Relaxed crystal structures

TmBe3N3 (P63/mmc), relaxed in r2SCAN:
{"group": "P6_3/mmc", "cell": {"a": 3.066, "c": 15.255}, "sites": [["Tm", "2a", 0, 0, 0], ["Be", "4f", "1/3", "2/3", 0.6428], ["Be", "2c", "1/3", "2/3", 0.25], ["N", "4f", "1/3", "2/3", 0.0956], ["N", "2d", "1/3", "2/3", 0.75]]}
